Relaxed structures from a DFT study of interstitial O near the interface of amorphous Al2O3 on amorphous InGaZn4O7

They can include metastable forms and reference structures, such as a clean host or a free molecule. Learned potentials proposed many of the starting structures, and made any amorphous part.

A periodic cell (Al52Ga11In11O156Zn44), relaxed in r2SCAN:
274
Lattice="11 0 0 0 11 0 0 0 25.5228" pbc="T T T"
Al 3.607 1.343 0.043
Zn 3.561 4.394 0.052
Zn 0.535 1.324 0.225
O 5.522 3.872 0.161
O 8.541 7.715 0.169
Al 10.722 4.551 0.341
Zn 4.975 8.937 0.324
Zn 2.237 6.994 0.415
Zn 10.518 7.881 0.449
Ga 6.654 0.482 0.53
In 7.64 5.717 0.566
O 6.961 9.684 0.607
O 3.108 8.916 0.792
O 5.249 7.168 1.125
Zn 8.614 2.311 1.439
O 2.799 5.492 1.435
O 3.938 1.869 1.698
O 10.418 1.576 1.842
O 6.45 6.824 1.921
O 6.868 1.38 2.116
O 7.787 4.012 2.061
O 10.815 4.438 2.134
O 0.898 7.624 2.084
In 7.87 8.468 2.134
In 5.695 3.224 2.277
Zn 4.097 6.462 2.522
Zn 1.232 5.71 2.624
Zn 2.34 8.948 2.648
O 8.99 6.698 2.656
Zn 10.751 10.956 2.856
O 9.57 9.447 2.97
Ga 3.059 0.976 3.076
O 1.679 10.722 3.052
Zn 0.337 2.783 3.187
O 4.77 4.859 3.332
In 8.973 4.853 3.647
Zn 10.5 7.72 3.552
O 6.966 9.587 3.633
O 3.734 7.955 3.694
O 4.413 0.002 3.834
O 2.158 2.442 3.836
Zn 6.314 0.645 3.86
O 5.537 2.533 4.365
Zn 5.299 8.939 4.439
O 1.903 5.486 4.479
Ga 8.646 10.038 4.616
O 10.204 3.372 4.72
In 3.384 3.86 4.718
O 10.287 0.192 4.837
Zn 5.733 5.752 4.776
O 0.873 8.378 4.875
Zn 2.552 7.326 5.135
O 7.542 5.02 5.233
O 9.934 6.273 5.193
Zn 0.973 10.311 5.324
O 7.668 0.458 5.359
O 6.335 7.371 5.569
Zn 4.299 0.502 5.715
In 0.36 4.814 5.816
O 8.9 8.647 5.794
Zn 9.44 1.609 5.921
Ga 8.113 6.862 5.926
O 4.653 4.679 6.098
O 2.449 0.238 6.212
In 6.461 3.255 6.167
O 5.097 9.758 6.201
In 10.708 7.918 6.643
O 1.858 3.59 6.677
O 3.256 7.75 6.87
Zn 6.66 10.811 6.916
O 5.402 1.475 7.03
Zn 1.55 1.66 7.05
O 8.216 2.496 7.144
Zn 5.351 8.158 7.246
O 0.745 9.515 7.438
Zn 2.812 9.608 7.447
O 0.603 6.166 7.492
O 10.73 1.509 7.606
O 8.734 6.92 7.758
Zn 4.7 5.137 7.976
O 6.27 4.059 8.203
Zn 2.365 6.796 8.26
O 6.766 9.645 8.444
Ga 2.002 3.848 8.544
O 5.605 6.778 8.546
Zn 4.259 1.194 8.571
Zn 9.722 2.885 8.55
Zn 0.051 10.859 8.64
Zn 7.006 2.364 8.78
O 2.589 2.129 8.9
Zn 7.315 5.642 8.859
O 3.859 10.314 8.934
Zn 10.264 5.733 8.982
O 3.147 5.132 9.147
In 8.342 8.527 9.181
O 8.809 4.487 9.346
O 0.421 4.007 9.435
O 9.53 10.155 9.699
O 5.706 1.409 9.93
O 2.371 7.745 9.877
O 8.571 2.056 10.068
Zn 5.704 10.245 10.08
O 10.438 7.167 10.27
O 1.177 10.978 10.252
O 7.531 7.083 10.441
Zn 5.524 7.291 10.404
In 2.857 9.623 10.704
Ga 8.571 0.39 10.824
In 2.151 1.709 10.981
Ga 8.433 3.691 11.105
Ga 1.082 7.281 11.072
Zn 3.476 5.12 11.23
O 6.61 3.92 11.337
O 4.777 8.857 11.257
O 7.194 10.362 11.343
Ga 5.42 2.488 11.382
Zn 0.422 4.409 11.391
Zn 10.795 10.001 11.412
O 3.717 3.198 11.53
Zn 8.984 6.959 11.749
O 3.492 0.33 11.818
O 9.616 4.948 11.84
O 4.943 6.151 11.95
O 1.709 5.783 12.051
O 1.199 8.832 12.056
O 9.787 0.441 12.188
O 0.737 2.672 12.169
O 9.406 8.661 12.654
Zn 6.477 5.315 12.764
O 8.455 2.651 12.873
Zn 4.739 7.853 12.985
Zn 7.745 9.586 13.019
O 5.644 1.631 13.118
Ga 10.187 2 13.137
Al 4.131 0.541 13.418
O 8.007 6.24 13.605
Zn 0.014 8.597 13.697
Zn 9.669 5.288 13.793
O 3.011 7.538 13.873
Zn 4.309 3.276 14.032
Al 2.004 6.079 14.017
Ga 7.113 2.43 14.104
Zn 1.582 2.685 14.144
O 6.346 8.327 14.099
O 2.723 4.434 14.219
O 0.217 6.677 14.219
O 3.205 1.668 14.3
O 6.184 4.08 14.32
O 4.231 9.986 14.326
O 0.208 1.251 14.418
O 10.519 3.727 14.384
O 7.212 10.642 14.596
O 1.243 9.628 14.841
Al 2.862 8.924 14.938
Al 7.575 7.317 14.966
Al 5.791 9.764 15.244
Al 0.369 0.001 15.557
O 7.802 1.894 15.752
O 9.049 7.823 15.839
Al 8.132 0.186 15.966
Al 5.891 4.778 16.043
O 4.345 5.703 15.997
O 1.818 6.014 15.977
Al 0.18 6.715 16.046
O 9.715 10.419 15.951
O 4.587 3.254 16.141
Al 10.753 3.77 16.103
Al 2.962 4.441 16.131
O 1.49 3.258 16.249
O 6.825 6.373 16.226
O 5.325 0.163 16.537
O 10.099 5.416 16.574
O 3.189 8.418 16.587
O 6.365 8.9 16.691
O 7.39 4.153 16.968
Al 9.729 8.965 16.969
O 0.896 0.534 17.068
Al 4.828 1.786 17.086
O 0.33 8.192 17.067
O 9.848 2.856 17.236
Al 3.506 6.498 17.397
Al 1.609 2.001 17.522
Al 7.954 2.531 17.516
Al 8.533 5.378 17.517
O 7.734 0.019 17.714
Al 6.417 7.46 17.789
Al 1.922 8.654 17.823
O 3.277 1.534 17.924
O 3.063 4.732 17.917
Al 6.074 10.247 17.962
O 6.158 2.331 18.188
O 5.019 6.558 18.429
O 7.778 6.604 18.561
O 2.416 7.199 18.624
O 9.472 9.429 18.669
O 2.209 10.034 18.839
O 1.087 2.94 18.921
O 8.773 1.905 19.093
Al 10.189 3.073 19.094
O 9.169 4.578 19.073
O 5.98 8.824 19.071
Al 8.935 0.142 19.233
Al 3.318 0.346 19.241
O 5.079 0.136 19.3
Al 2.507 4.186 19.47
Al 5.733 3.095 19.702
O 6.451 4.687 20.039
O 3.934 3.101 20.081
O 1.134 5.289 20.068
Al 8.181 5.616 20.136
Al 5.19 5.929 20.071
Al 9.992 8.505 20.07
O 0.72 8.406 20.157
O 10.669 0.247 20.26
Al 2.021 6.96 20.334
Al 1.178 10.139 20.424
O 9.323 6.993 20.465
O 3.568 5.576 20.628
Al 5.037 8.637 20.563
O 7.75 10.808 20.552
Al 6.094 0.347 20.825
O 2.447 0.416 20.792
O 10.518 3.022 20.939
O 3.308 8.333 20.98
O 5.892 2.064 21.13
O 5.854 7.153 21.186
Al 0.583 4.339 21.414
O 5.297 9.993 21.637
Al 10.738 1.42 21.668
O 9.506 9.185 21.654
Al 4.237 2.629 21.83
O 2.209 3.74 22.029
O 8.383 5.509 22.007
O 1.834 6.636 22.141
Al 9.024 7.261 22.193
Al 8.383 10.481 22.228
O 0.935 10.069 22.37
O 9.234 1.113 22.535
Al 3.287 5.33 22.502
Al 2.343 0.314 22.587
O 3.966 1.138 22.769
O 4.719 4.079 22.791
Al 2.972 8.061 22.756
O 1.067 1.62 22.919
O 6.823 0.329 23.003
O 10.806 4.786 22.954
O 7.63 7.889 23.017
Al 5.963 7.203 23.087
O 4.209 6.818 23.159
Al 8.983 4.521 23.296
O 10.433 7.474 23.268
O 7.55 3.353 23.391
Al 10.582 9.296 23.364
Al 5.067 10.576 23.355
O 3.251 9.836 23.481
Al 7.9 1.64 23.567
Al 0.827 6.346 23.665
Al 1.668 3.249 23.767
O 8.921 9.928 23.9
Al 6.03 4.191 23.985
O 2.279 5.077 24.077
O 5.76 8.888 24.061
O 6.544 5.85 24.201
O 1.937 7.852 24.239
Al 7.667 8.857 24.552
O 3.068 2.735 24.727
Al 2.062 9.578 24.991
O 5.03 0.352 25.119
O 0.441 3.142 25.112
O 9.121 4.648 25.083
O 0.252 9.524 25.078
O 8.024 1.451 25.293
O 2.145 0.339 25.444
O 0.324 6.137 25.425

A periodic cell (Al52Ga11In11O156Zn44), relaxed in r2SCAN:
274
Lattice="11 0 0 0 11 0 0 0 25.5228" pbc="T T T"
Al 3.611 1.331 0.057
O 5.515 3.803 0.128
Zn 3.588 4.342 0.07
Zn 0.554 1.321 0.216
Zn 2.366 6.872 0.243
O 8.555 7.742 0.176
Al 10.697 4.566 0.336
Zn 5.017 8.901 0.393
Ga 6.67 0.532 0.493
Zn 10.539 7.887 0.465
O 7.101 9.786 0.548
In 7.63 5.77 0.654
O 3.125 8.807 0.786
O 5.69 6.654 0.958
Zn 8.63 2.296 1.44
O 2.895 5.531 1.446
O 3.93 1.877 1.708
O 10.434 1.562 1.846
O 5.771 7.821 1.925
O 6.864 1.37 2.112
O 7.768 3.946 2.072
O 10.798 4.478 2.134
O 0.78 7.615 2.144
In 7.832 8.544 2.12
In 5.7 3.205 2.272
Zn 4.238 6.494 2.501
Zn 1.271 5.733 2.575
O 8.473 6.573 2.551
Zn 2.305 8.889 2.619
Zn 10.732 10.928 2.84
O 9.575 9.382 3.011
Ga 3.044 0.961 3.071
O 1.67 10.683 3.067
Zn 0.323 2.804 3.18
O 4.842 4.875 3.338
In 8.909 4.835 3.641
Zn 10.518 7.744 3.649
O 3.69 7.941 3.697
O 6.981 9.654 3.673
O 2.147 2.44 3.823
O 4.406 10.996 3.824
Zn 6.318 0.647 3.862
O 5.511 2.526 4.38
O 1.917 5.485 4.445
Zn 5.269 8.959 4.405
Ga 8.643 10.062 4.645
O 10.189 3.391 4.719
In 3.398 3.862 4.688
O 10.288 0.199 4.823
Zn 5.743 5.755 4.828
O 9.919 6.327 5.005
O 0.899 8.402 4.958
Zn 2.562 7.315 5.152
O 7.556 5.023 5.301
Zn 1.018 10.345 5.253
O 7.68 0.492 5.395
O 6.346 7.398 5.555
Zn 4.303 0.517 5.705
In 0.355 4.854 5.757
O 8.915 8.669 5.819
Zn 9.435 1.62 5.931
Ga 8.119 6.887 5.912
O 4.637 4.678 6.101
O 2.45 0.256 6.203
In 6.449 3.249 6.186
O 5.087 9.764 6.188
O 1.83 3.608 6.659
In 10.713 7.991 6.704
O 3.267 7.748 6.884
Zn 6.646 10.815 6.92
O 5.394 1.475 7.038
Zn 1.534 1.676 7.022
O 8.212 2.514 7.163
Zn 5.355 8.166 7.238
O 0.572 6.182 7.438
Zn 2.817 9.618 7.442
O 0.777 9.535 7.518
O 10.723 1.521 7.603
O 8.763 6.926 7.736
Zn 4.681 5.14 7.981
O 6.242 4.052 8.219
Zn 2.344 6.802 8.254
O 6.756 9.632 8.438
Ga 1.981 3.852 8.523
O 5.609 6.775 8.536
Zn 4.246 1.208 8.577
Zn 9.716 2.901 8.55
Zn 0.053 10.896 8.666
Zn 7.006 2.368 8.792
O 2.572 2.138 8.895
Zn 7.296 5.637 8.859
O 3.857 10.324 8.936
Zn 10.246 5.741 8.961
O 3.121 5.137 9.138
In 8.341 8.533 9.183
O 0.402 4.03 9.418
O 8.791 4.498 9.351
O 9.524 10.165 9.702
O 5.702 1.41 9.933
O 2.368 7.741 9.877
O 8.574 2.063 10.077
Zn 5.694 10.248 10.078
O 10.433 7.172 10.253
O 1.17 10.994 10.279
O 7.528 7.087 10.434
Zn 5.519 7.296 10.395
In 2.847 9.627 10.7
Ga 8.562 0.395 10.829
In 2.159 1.718 10.986
Ga 8.429 3.698 11.11
Ga 1.074 7.282 11.067
Zn 3.468 5.126 11.222
O 6.606 3.923 11.341
O 4.768 8.856 11.252
O 7.187 10.358 11.34
Ga 5.419 2.49 11.385
Zn 0.416 4.413 11.379
Zn 10.787 10.006 11.423
O 3.716 3.205 11.525
Zn 8.98 6.957 11.743
O 3.501 0.332 11.813
O 9.615 4.957 11.84
O 4.939 6.153 11.941
O 1.702 5.784 12.047
O 1.192 8.83 12.053
O 9.769 0.439 12.202
O 0.729 2.678 12.161
O 9.402 8.658 12.649
Zn 6.47 5.32 12.765
O 8.456 2.663 12.877
Zn 4.735 7.854 12.98
Zn 7.74 9.585 13.018
O 5.646 1.633 13.12
Ga 10.186 2.004 13.136
Al 4.133 0.54 13.416
O 8.003 6.239 13.604
Zn 0.009 8.591 13.697
Zn 9.667 5.288 13.795
O 3.01 7.535 13.872
Zn 4.31 3.275 14.035
Al 2.003 6.076 14.016
Ga 7.114 2.435 14.106
Zn 1.582 2.69 14.139
O 6.339 8.323 14.1
O 2.724 4.434 14.218
O 0.218 6.674 14.223
O 3.204 1.669 14.291
O 6.182 4.082 14.321
O 4.229 9.986 14.326
O 0.214 1.252 14.411
O 10.522 3.729 14.385
O 7.208 10.636 14.599
O 1.241 9.625 14.834
Al 2.86 8.922 14.937
Al 7.571 7.316 14.966
Al 5.787 9.759 15.249
Al 0.372 0.002 15.548
O 7.8 1.891 15.751
O 9.045 7.827 15.835
O 9.717 10.422 15.943
Al 8.131 0.183 15.964
Al 5.892 4.775 16.045
O 4.346 5.697 16.001
O 1.821 6.007 15.98
Al 0.186 6.709 16.05
O 4.589 3.248 16.14
Al 10.755 3.767 16.104
Al 2.963 4.436 16.134
O 1.492 3.254 16.248
O 6.826 6.369 16.227
O 5.324 0.157 16.544
O 10.099 5.414 16.575
O 3.188 8.417 16.585
O 6.36 8.894 16.695
O 7.39 4.147 16.968
Al 9.734 8.967 16.96
O 0.906 0.527 17.059
Al 4.832 1.782 17.085
O 0.333 8.189 17.064
O 9.85 2.852 17.235
Al 3.509 6.489 17.402
Al 1.615 1.994 17.52
Al 7.957 2.527 17.518
Al 8.534 5.372 17.518
O 7.735 0.015 17.712
Al 6.417 7.455 17.793
Al 1.925 8.652 17.825
O 3.284 1.532 17.928
O 3.066 4.721 17.923
Al 6.078 10.241 17.969
O 6.159 2.324 18.191
O 5.02 6.553 18.434
O 7.776 6.597 18.561
O 2.418 7.193 18.621
O 9.482 9.433 18.658
O 2.217 10.034 18.838
O 1.091 2.931 18.918
O 8.778 1.9 19.093
Al 10.194 3.07 19.095
O 9.169 4.572 19.072
O 5.99 8.817 19.078
Al 8.939 0.138 19.232
Al 3.326 0.344 19.244
O 5.083 0.123 19.316
Al 2.504 4.174 19.477
Al 5.735 3.083 19.707
O 6.45 4.675 20.039
Al 10.007 8.5 20.049
O 3.933 3.085 20.099
O 1.13 5.285 20.063
Al 8.187 5.617 20.134
Al 5.19 5.916 20.076
O 0.733 8.403 20.145
O 10.682 0.248 20.256
Al 2.023 6.948 20.329
O 9.34 6.991 20.445
Al 1.186 10.137 20.422
O 3.567 5.564 20.631
Al 5.049 8.624 20.571
O 7.753 10.799 20.55
Al 6.099 0.328 20.842
O 2.457 0.413 20.795
O 10.527 3.026 20.937
O 3.315 8.325 20.976
O 5.904 2.049 21.134
O 5.854 7.137 21.192
Al 0.562 4.36 21.424
O 9.518 9.179 21.629
Al 10.748 1.424 21.661
O 5.311 9.969 21.662
Al 4.263 2.606 21.839
O 8.38 5.54 21.992
O 2.175 3.76 22.053
O 1.831 6.621 22.137
Al 9.015 7.295 22.169
Al 8.403 10.471 22.22
O 0.955 10.052 22.363
O 9.24 1.11 22.509
Al 3.285 5.319 22.508
Al 2.355 0.303 22.587
Al 2.975 8.058 22.744
O 3.976 1.125 22.779
O 4.708 4.061 22.797
O 1.071 1.603 22.931
O 6.839 0.314 23.018
O 10.779 4.809 22.965
O 7.623 7.94 22.997
Al 5.979 7.186 23.101
O 4.21 6.815 23.17
Al 8.931 4.579 23.324
O 10.419 7.481 23.264
O 7.559 3.353 23.358
Al 10.609 9.295 23.367
Al 5.078 10.551 23.383
Al 7.92 1.647 23.545
O 3.26 9.829 23.497
Al 0.794 6.347 23.646
Al 1.652 3.247 23.774
O 8.97 9.938 23.88
Al 6.044 4.175 23.974
O 2.294 5.088 24.106
O 6.605 5.811 24.129
O 5.76 8.86 24.129
O 1.917 7.86 24.204
Al 7.705 8.888 24.552
O 3.03 2.709 24.745
Al 2.083 9.551 25.01
O 5.029 0.343 25.132
O 0.417 3.146 25.116
O 9.093 4.692 25.108
O 0.273 9.524 25.087
O 8.045 1.504 25.273
O 0.348 6.141 25.428
O 2.165 0.302 25.511

A periodic cell (Al52Ga11In11O156Zn44), relaxed in r2SCAN:
274
Lattice="11 0 0 0 11 0 0 0 25.5228" pbc="T T T"
Al 3.607 1.36 0.037
Zn 3.569 4.425 0.039
Zn 0.537 1.331 0.213
O 5.564 3.961 0.165
O 8.517 7.724 0.242
Zn 5.053 8.62 0.333
Al 10.671 4.575 0.359
Zn 2.211 6.998 0.419
Ga 6.63 0.533 0.499
Zn 10.501 7.909 0.463
O 6.985 9.76 0.54
In 7.447 5.757 0.587
O 3.203 8.865 0.785
Zn 8.616 2.317 1.423
O 3 5.615 1.438
O 5.998 7.189 1.367
O 3.959 1.876 1.692
O 10.412 1.551 1.839
O 6.874 1.394 2.108
O 7.766 4.028 2.079
O 10.877 4.443 2.145
O 0.912 7.601 2.097
In 7.685 8.545 2.102
In 5.695 3.205 2.28
Zn 4.473 6.529 2.393
Zn 1.369 5.681 2.603
O 9.008 6.5 2.635
Zn 2.399 8.921 2.649
Zn 10.743 10.874 2.801
O 9.534 9.348 2.922
O 1.683 10.694 2.967
Ga 3.054 0.956 3.05
Zn 0.37 2.744 3.163
O 4.878 4.882 3.317
O 7.881 6.969 3.549
Zn 10.561 7.723 3.579
O 3.818 7.917 3.628
O 6.928 9.695 3.643
In 8.974 4.667 3.734
O 2.187 2.438 3.811
O 4.391 10.992 3.831
Zn 6.299 0.655 3.864
O 5.504 2.523 4.376
O 1.985 5.456 4.46
Zn 5.307 8.932 4.47
Ga 8.648 10.037 4.585
O 10.268 3.293 4.748
In 3.462 3.834 4.685
O 10.297 0.156 4.777
Zn 5.798 5.723 4.819
O 0.94 8.357 4.891
O 10.013 6.241 5.091
Zn 2.636 7.298 5.091
O 7.583 4.918 5.313
O 7.7 0.47 5.367
Zn 0.955 10.285 5.353
O 6.328 7.367 5.608
Zn 4.29 0.492 5.71
Ga 8.155 6.901 5.731
In 0.434 4.8 5.782
O 8.961 8.662 5.759
Zn 9.456 1.557 5.938
O 4.679 4.661 6.104
O 2.443 0.216 6.205
In 6.47 3.216 6.205
O 5.107 9.762 6.214
In 10.729 7.88 6.648
O 1.893 3.567 6.676
O 3.285 7.737 6.848
Zn 6.673 10.821 6.914
O 5.393 1.46 7.024
Zn 1.571 1.648 7.052
O 8.223 2.439 7.182
Zn 5.381 8.156 7.261
O 0.749 9.495 7.435
Zn 2.829 9.589 7.437
O 0.639 6.131 7.47
O 10.747 1.481 7.593
O 8.793 6.92 7.669
Zn 4.717 5.122 7.983
O 6.277 4.036 8.225
Zn 2.398 6.785 8.241
O 6.788 9.64 8.438
Zn 9.739 2.866 8.547
Ga 2.017 3.837 8.54
O 5.628 6.76 8.547
Zn 4.271 1.18 8.579
Zn 0.065 10.839 8.643
Zn 7.031 2.355 8.814
Zn 7.349 5.642 8.788
O 2.601 2.118 8.906
O 3.875 10.298 8.927
Zn 10.282 5.716 8.954
O 3.159 5.122 9.148
In 8.383 8.504 9.106
O 8.82 4.483 9.33
O 0.431 3.989 9.427
O 9.535 10.141 9.698
O 5.716 1.398 9.935
O 2.388 7.741 9.855
O 8.605 2.054 10.085
Zn 5.734 10.229 10.082
O 10.464 7.153 10.241
O 1.191 10.967 10.251
O 7.57 7.089 10.399
Zn 5.569 7.278 10.404
In 2.878 9.613 10.698
Ga 8.586 0.379 10.828
In 2.161 1.699 10.985
Ga 8.447 3.696 11.098
Ga 1.103 7.269 11.051
Zn 3.496 5.114 11.227
O 4.798 8.843 11.249
O 6.625 3.908 11.345
Ga 5.432 2.478 11.387
Zn 0.435 4.404 11.382
Zn 10.808 9.984 11.403
O 7.19 10.395 11.373
O 3.73 3.192 11.536
Zn 9.004 6.962 11.719
O 3.503 0.32 11.819
O 9.63 4.952 11.831
O 4.964 6.146 11.948
O 1.724 5.778 12.045
O 1.215 8.815 12.044
O 9.807 0.426 12.191
O 0.745 2.668 12.167
O 9.419 8.653 12.645
Zn 6.493 5.307 12.767
O 8.47 2.652 12.88
Zn 4.753 7.848 12.981
Zn 7.761 9.585 13.022
O 5.649 1.633 13.129
Ga 10.197 1.991 13.13
Al 4.137 0.541 13.42
O 8.018 6.24 13.602
Zn 0.03 8.591 13.686
Zn 9.681 5.292 13.783
O 3.025 7.538 13.873
Zn 4.315 3.274 14.03
Al 2.016 6.08 14.015
Ga 7.125 2.432 14.106
Zn 1.583 2.695 14.145
O 6.356 8.326 14.102
O 2.732 4.437 14.223
O 0.232 6.677 14.222
O 3.204 1.669 14.295
O 6.193 4.08 14.326
O 4.241 9.988 14.329
O 0.209 1.261 14.428
O 10.538 3.74 14.386
O 7.223 10.641 14.603
O 1.251 9.631 14.832
Al 2.871 8.926 14.936
Al 7.586 7.315 14.963
Al 5.801 9.764 15.245
Al 0.377 0.002 15.555
O 7.804 1.898 15.759
O 9.056 7.827 15.839
Al 8.139 0.191 15.971
Al 5.898 4.78 16.045
O 4.354 5.704 16.002
O 1.832 6.022 15.985
Al 0.191 6.717 16.049
O 9.722 10.426 15.955
O 4.589 3.256 16.142
Al 10.757 3.776 16.106
Al 2.971 4.44 16.134
O 6.839 6.375 16.23
O 1.495 3.263 16.254
O 5.327 0.168 16.544
O 10.105 5.423 16.583
O 3.193 8.424 16.587
O 6.369 8.905 16.696
O 7.392 4.156 16.977
Al 9.737 8.97 16.968
O 0.912 0.531 17.066
Al 4.832 1.791 17.089
O 0.338 8.198 17.067
O 9.851 2.862 17.24
Al 3.502 6.502 17.393
Al 1.613 2.003 17.523
Al 7.956 2.536 17.521
Al 8.534 5.387 17.52
O 7.736 0.025 17.72
Al 6.417 7.466 17.791
Al 1.929 8.664 17.824
O 3.283 1.542 17.932
O 3.066 4.734 17.923
Al 6.077 10.254 17.967
O 6.158 2.336 18.197
O 5.018 6.566 18.428
O 7.776 6.611 18.57
O 2.418 7.206 18.624
O 9.477 9.436 18.668
O 2.219 10.041 18.845
O 1.088 2.943 18.922
O 8.777 1.91 19.099
Al 10.19 3.082 19.097
O 9.166 4.584 19.079
O 5.979 8.831 19.073
Al 8.936 0.147 19.236
Al 3.322 0.355 19.249
O 5.082 0.137 19.319
Al 2.497 4.189 19.471
Al 5.73 3.1 19.71
O 3.928 3.107 20.091
O 6.444 4.694 20.051
O 1.127 5.299 20.07
Al 8.183 5.626 20.142
Al 5.183 5.936 20.069
Al 9.998 8.51 20.064
O 0.724 8.415 20.155
O 10.674 0.255 20.265
Al 2.017 6.967 20.333
Al 1.182 10.146 20.425
O 9.34 6.995 20.465
O 3.562 5.586 20.634
Al 5.028 8.655 20.559
O 7.754 10.808 20.558
Al 6.101 0.348 20.845
O 2.444 0.427 20.797
O 10.52 3.036 20.942
O 3.302 8.344 20.981
O 5.89 2.068 21.141
O 5.849 7.168 21.177
Al 0.562 4.366 21.425
Al 10.74 1.435 21.668
O 9.516 9.185 21.652
O 5.295 9.993 21.656
Al 4.232 2.628 21.831
O 2.181 3.763 22.045
O 8.376 5.542 22.016
O 1.821 6.647 22.145
Al 9.031 7.291 22.19
Al 8.399 10.48 22.233
O 0.946 10.068 22.375
O 9.237 1.119 22.53
Al 3.271 5.34 22.503
Al 2.34 0.321 22.593
O 3.951 1.152 22.776
O 4.696 4.078 22.797
Al 2.963 8.072 22.755
O 1.061 1.624 22.935
O 6.837 0.322 23.005
O 10.784 4.81 22.973
O 7.636 7.924 23.016
Al 5.964 7.226 23.054
O 4.202 6.829 23.156
Al 8.956 4.577 23.335
O 10.428 7.489 23.292
O 7.55 3.374 23.378
Al 10.61 9.306 23.385
Al 5.064 10.576 23.38
Al 7.902 1.658 23.549
O 3.256 9.844 23.491
Al 0.819 6.358 23.677
Al 1.641 3.27 23.78
O 8.957 9.934 23.909
Al 6.03 4.207 23.953
O 2.265 5.096 24.09
O 6.526 5.87 24.14
O 5.75 8.866 24.075
O 1.936 7.863 24.243
Al 7.69 8.876 24.56
O 3.037 2.766 24.761
Al 2.111 9.575 25.014
O 5.039 0.431 25.075
O 0.389 3.16 25.11
O 9.055 4.733 25.128
O 0.285 9.531 25.105
O 8.019 1.497 25.276
O 0.321 6.149 25.446
O 2.161 0.339 25.463
